Relaxed surfaces of CmO2 (Fm-3m)

Miller indices refer to the conventional cell with roughly a = 5.4 Å. A slab's termination, or an adsorbate's site, needn't be the most stable one. Unless it was free, the lattice is the bulk crystal's, which may come from another functional.

A (111) slab (Cm4O8, net moment 24 μB), relaxed in r2SCAN:
12
Lattice="3.8326 0 0 -1.9163 3.3192 0 0 0 26.1927" pbc="T T F"
O 1.916 1.106 7.653
Cm 0 0 8.419
O 0 2.213 9.175
O 0 0 10.718
Cm 0 2.213 11.532
O 1.916 1.106 12.31
O 0 2.213 13.883
Cm 1.916 1.106 14.66
O 0 0 15.474
O 1.916 1.106 17.017
Cm 0 0 17.774
O 0 2.213 18.539

A (331) slab (Cm9O18, net moment 54 μB), relaxed in r2SCAN:
27
Lattice="3.8326 0 0 1.9163 8.3531 0 0 0 25.8095" pbc="T T F"
O 1.92 1.457 7.699
Cm 3.833 0.153 8.087
O 3.828 7.248 8.18
O 3.833 4.338 8.848
Cm 1.917 3.119 9.238
O 3.834 1.797 9.589
O 1.915 7.507 10.094
Cm 3.832 6.16 10.295
O 1.916 4.856 10.67
O 1.917 2.233 11.399
Cm 3.833 0.891 11.728
O 3.832 7.911 11.949
O 3.832 5.262 12.515
Cm 1.916 3.957 12.905
O 3.833 2.652 13.295
O 0 0.002 13.861
Cm 3.832 7.023 14.082
O 1.915 5.681 14.41
O 1.917 3.058 15.139
Cm 3.834 1.754 15.515
O 1.918 0.406 15.716
O 3.831 6.116 16.221
Cm 1.915 4.795 16.572
O 3.832 3.575 16.962
O 3.837 0.665 17.63
Cm 3.832 7.76 17.723
O 1.913 6.457 18.11
